Relaxed structures: Amm2 BaTiO3(010) on I-43d Sc4C3(110)

3 cells of BaTiO3(010) on 2 of Sc4C3(110), with [10-1] along [001]; the film is strained by +4.6% and +3.4% in the plane and −1.4% along its normal. The learned potential PET-MAD placed the film on the substrate, for up to three pairs of terminations. DFT then relaxed up to 6 Å on each side of the interface, with the rest of the substrate held and the rest of the film rigid, and the same atoms of each slab alone.

The strained slab of Amm2 BaTiO3(010) alone (21 Ba, 63 O and 21 Ti atoms), relaxed in r2SCAN+rVV10:
105
Lattice="4.1534 5.8738 0 -8.3068 5.8738 0 0 0 33.6" pbc="T T F"
O -6.033 4.523 7.34
O -1.407 6.077 7.253
O 0.762 2.311 7.387
Ba -5.371 6.878 8.312
Ba -0.399 8.356 8.253
O 3.854 5.72 8.369
O -3.135 8.214 8.443
Ti -3.185 10.025 8.434
Ti -0.436 1.791 8.523
O -1.534 3.47 8.511
Ba 1.34 4.685 8.459
Ti -1.981 5.269 8.654
O -3.688 5.189 9.637
O 1.712 7.034 9.791
O -0.898 6.051 9.908
O -5.268 9.203 9.879
O 0.48 2.166 10.026
O -2.264 10.339 9.995
O -0.244 8.747 11.138
Ti -4.83 4.649 11.184
Ti 0.688 6.532 11.233
O -5.615 6.798 11.25
Ba -2.871 7.674 11.218
Ba -1.497 3.592 11.341
O 1.131 4.761 11.292
Ti -6.2 8.544 11.281
Ba -4.264 11.516 11.309
O -3.648 5.194 12.54
O 1.845 7.161 12.598
O 0.476 2.25 12.712
O -0.939 6.198 12.687
O -5.036 9.151 12.652
O -2.271 10.093 12.695
Ti -0.666 1.685 14.052
O -1.592 3.825 14.053
Ba 1.305 4.668 14.051
Ti -2.051 5.601 14.052
O 3.946 5.783 14.053
Ba -5.617 6.626 14.051
O -2.976 7.741 14.053
Ba -0.08 8.584 14.051
Ti -3.435 9.517 14.052
O 0.454 2.267 15.433
O -0.93 6.183 15.433
O -2.315 10.099 15.433
O -3.698 5.204 15.466
O 1.84 7.162 15.466
O -5.083 9.12 15.466
Ba -1.464 3.689 16.845
Ti -4.82 4.622 16.846
O 1.177 4.804 16.847
Ti 0.718 6.58 16.846
O -5.745 6.762 16.847
Ba -2.849 7.605 16.845
Ti -6.204 8.538 16.846
O -0.207 8.72 16.847
Ba -4.233 11.521 16.845
O -3.699 5.204 18.227
O 1.839 7.162 18.227
O -5.084 9.12 18.227
O 0.455 2.267 18.26
O -0.929 6.183 18.26
O -2.314 10.099 18.26
Ti -0.666 1.685 19.64
O -1.592 3.825 19.641
Ba 1.305 4.668 19.639
Ti -2.051 5.601 19.64
O 3.946 5.783 19.641
Ba -5.617 6.626 19.639
O -2.976 7.741 19.641
Ba -0.08 8.584 19.639
Ti -3.435 9.517 19.64
O 0.454 2.267 21.021
O -0.93 6.183 21.021
O -2.315 10.099 21.021
O -3.698 5.204 21.054
O 1.84 7.162 21.054
O -5.083 9.12 21.054
Ba -1.488 3.682 22.396
Ba -2.873 7.598 22.396
Ba -4.257 11.514 22.396
Ti -4.822 4.626 22.466
O 1.194 4.814 22.462
Ti 0.716 6.584 22.466
O -5.729 6.772 22.462
Ti -6.207 8.542 22.466
O -0.191 8.73 22.462
O 0.469 2.26 23.701
O -0.915 6.176 23.701
O -2.3 10.092 23.701
O -3.793 5.187 23.925
O 1.745 7.144 23.925
O -5.177 9.102 23.925
Ti -0.547 1.758 25.119
Ti -1.932 5.674 25.119
Ti -3.316 9.59 25.119
O -1.659 3.795 25.17
O 3.879 5.753 25.17
O -3.043 7.711 25.17
Ba 1.247 4.657 25.319
Ba -5.675 6.615 25.319
Ba -0.137 8.573 25.319
O 0.554 2.292 26.347
O -0.83 6.208 26.347
O -2.215 10.124 26.347

The interface (21 Ba, 54 C, 63 O, 72 Sc and 21 Ti atoms), relaxed in r2SCAN+rVV10:
231
Lattice="4.1534 5.8738 0 -8.3068 5.8738 0 0 0 57.6" pbc="T T F"
Sc 1.478 2.599 7.095
Sc -0.599 8.473 7.095
Sc -4.032 6.428 7.39
Sc 2.198 6.428 7.39
C -0.371 1.999 7.822
C -2.448 7.873 7.822
C -5.685 7.377 8.494
C 0.545 7.377 8.494
C -3.569 4.795 8.908
C 2.661 4.795 8.908
Sc -7.935 6.173 9.149
Sc -1.705 6.173 9.149
Sc -1.645 2.975 9.387
Sc -3.722 8.849 9.387
Sc 1.463 3.024 9.794
Sc -0.614 8.898 9.794
Sc -4.977 6.101 10.192
Sc 1.253 6.101 10.192
C -0.537 4.737 10.414
C -2.614 10.611 10.414
C -0.528 1.443 10.934
C -2.604 7.316 10.934
C -3.681 2.607 11.651
Sc -2.845 4.689 11.689
C -5.758 8.481 11.651
Sc -4.922 10.563 11.689
Sc 0.209 3.796 12.25
Sc -7.071 6.737 12.208
Sc -0.841 6.737 12.208
Sc -1.867 9.669 12.25
Sc -1.868 1.763 12.712
Sc -3.945 7.637 12.712
C -4.673 5.507 12.837
C 1.558 5.507 12.837
C -1.557 4.405 13.473
C -3.634 10.279 13.473
C 0.519 1.836 14.109
C -1.557 7.709 14.109
Sc -3.945 3.232 14.234
Sc 2.285 3.232 14.234
Sc -5.817 5.874 14.745
Sc -2.702 5.874 14.745
Sc 0.413 5.874 14.745
Sc 3.528 5.874 14.745
Sc -0.83 3.232 15.256
Sc -2.906 9.106 15.256
C -2.596 1.836 15.381
C -4.673 7.709 15.381
C -4.673 4.405 16.017
C 1.558 4.405 16.017
C -7.788 5.507 16.653
C -1.558 5.507 16.653
Sc 1.247 1.763 16.778
Sc -0.83 7.637 16.778
Sc -2.906 3.816 17.288
Sc -3.945 6.753 17.288
Sc 2.285 6.753 17.288
Sc -4.983 9.689 17.288
Sc -6.022 4.7 17.799
Sc 0.208 4.7 17.799
C -0.519 2.57 17.924
C -2.596 8.444 17.924
C -5.711 7.342 18.56
C 0.519 7.342 18.56
C -3.634 4.772 19.196
C 2.596 4.772 19.196
Sc 0.209 0.295 19.321
Sc -1.868 6.169 19.321
Sc -1.664 2.937 19.832
Sc 1.451 2.937 19.832
Sc -3.741 8.811 19.832
Sc -0.625 8.811 19.832
Sc -4.983 6.169 20.343
Sc 1.247 6.169 20.343
C -6.749 4.772 20.468
C -0.519 4.772 20.468
C -0.519 1.468 21.104
C -2.596 7.342 21.104
C -3.634 2.57 21.739
C -5.711 8.444 21.739
Sc -2.906 4.7 21.865
Sc 3.324 4.7 21.865
Sc 0.208 3.816 22.375
Sc -7.06 6.753 22.375
Sc -0.83 6.753 22.375
Sc -1.868 9.689 22.375
Sc -1.868 1.763 22.886
Sc -3.945 7.637 22.886
C -4.673 5.507 23.011
C 1.558 5.507 23.011
C -1.557 4.405 23.647
C -3.634 10.279 23.647
C 0.519 1.836 24.283
C -1.557 7.709 24.283
Sc -6.018 9.098 24.446
Sc -3.948 3.227 24.454
Sc -5.829 5.834 24.925
Sc 0.404 5.825 24.929
Sc -2.722 5.86 24.874
Sc 3.497 5.859 24.874
C -4.607 7.642 25.392
C 1.596 7.649 25.42
Sc -0.908 3.291 25.487
Sc -2.986 9.173 25.48
C 1.589 4.404 26.24
C -4.662 4.406 26.251
C -1.559 5.469 26.689
C -3.67 11.334 26.691
Sc 1.161 1.791 26.836
Sc -0.895 7.636 26.854
Sc -3.885 6.766 27.295
Sc 2.356 6.77 27.311
Sc -2.866 3.84 27.826
Sc -4.982 9.686 27.839
C -0.57 2.664 27.998
Sc 0.189 4.847 28.036
Sc -6.084 4.926 28.008
C -2.712 8.54 28.124
C -5.722 7.313 28.452
C 0.543 7.37 28.528
C -4.235 4.75 29.519
C 1.937 4.628 29.556
Sc -0.993 8.514 29.584
Sc 1.079 2.431 29.743
Sc -4.34 6.894 30.038
Sc 1.925 6.784 30.105
O -0.621 1.988 31.172
O -5.752 7.794 31.311
O -1.415 8.085 31.481
O 1.263 6.844 32.132
Ba -3.558 3.883 32.496
Ba 0.736 4.201 32.547
Ba -3.643 9.848 32.502
O -3.628 6.825 32.631
Ti -1.158 1.211 32.779
Ti -5.73 6.951 32.931
Ti -1.829 7.027 32.87
O -7.541 6.59 32.968
O -1.321 5.423 33.704
O -5.474 5.224 33.883
O 2.744 5.397 33.949
O -1.309 2.578 33.971
O -1.516 8.275 34.143
O -5.587 8.365 34.069
O -3.356 4.004 35.344
O 0.736 4.065 35.405
Ba 0.605 6.988 35.442
O -3.445 9.906 35.382
Ti -5.752 4.081 35.45
Ti -1.516 4.069 35.461
Ti 2.606 4.146 35.463
Ba 0.58 1.151 35.575
Ba -3.609 6.952 35.562
O -5.577 5.476 36.727
O -1.403 5.524 36.685
O -1.431 2.608 36.808
O 2.741 5.513 36.764
O -5.583 8.446 36.845
O -1.428 8.46 36.845
O 0.753 1.093 38.228
Ti -1.573 1.252 38.227
Ba -3.572 4.105 38.226
Ba 0.582 4.105 38.226
O -3.401 6.967 38.228
O 0.752 6.967 38.228
Ti -5.727 7.126 38.227
Ti -1.573 7.126 38.227
Ba -3.572 9.979 38.226
O -1.398 2.502 39.608
O -5.552 5.44 39.641
O -1.398 5.44 39.641
O 2.755 5.44 39.641
O -5.552 8.376 39.608
O -1.398 8.376 39.608
Ba 0.582 1.168 41.02
O -3.401 4.03 41.022
O 0.753 4.03 41.022
Ti -5.727 4.189 41.021
Ti -1.573 4.189 41.021
Ti 2.58 4.189 41.021
Ba -3.572 7.042 41.02
Ba 0.582 7.042 41.02
O -3.401 9.904 41.022
O -1.398 2.504 42.435
O -5.552 5.439 42.402
O -1.398 5.439 42.402
O 2.755 5.439 42.402
O -5.552 8.377 42.435
O -1.398 8.377 42.435
O 0.753 1.093 43.816
Ti -1.573 1.252 43.815
Ba -3.572 4.105 43.814
Ba 0.582 4.105 43.814
O -3.401 6.967 43.816
O 0.752 6.967 43.816
Ti -5.727 7.126 43.815
Ti -1.573 7.126 43.815
Ba -3.572 9.979 43.814
O -1.398 2.502 45.196
O -5.552 5.44 45.229
O -1.398 5.44 45.229
O 2.755 5.44 45.229
O -5.552 8.376 45.196
O -1.398 8.376 45.196
Ba 0.583 1.143 46.571
O -3.397 4.049 46.637
O 0.757 4.049 46.637
Ti -5.722 4.188 46.641
Ti -1.569 4.188 46.641
Ti 2.584 4.188 46.641
Ba -3.57 7.016 46.571
Ba 0.583 7.016 46.571
O -3.397 9.922 46.637
O -1.41 2.514 47.876
O -5.564 8.388 47.876
O -1.41 8.388 47.876
O -5.537 5.345 48.1
O -1.383 5.345 48.1
O 2.77 5.345 48.1
Ti -1.544 1.389 49.294
O -7.56 6.893 49.345
O -3.407 6.893 49.345
O 0.747 6.893 49.345
Ti -5.697 7.263 49.294
Ti -1.544 7.263 49.294
Ba -3.563 4.047 49.494
Ba 0.591 4.047 49.494
Ba -3.563 9.921 49.494
O -1.408 2.605 50.522
O -5.561 8.479 50.522
O -1.408 8.479 50.522
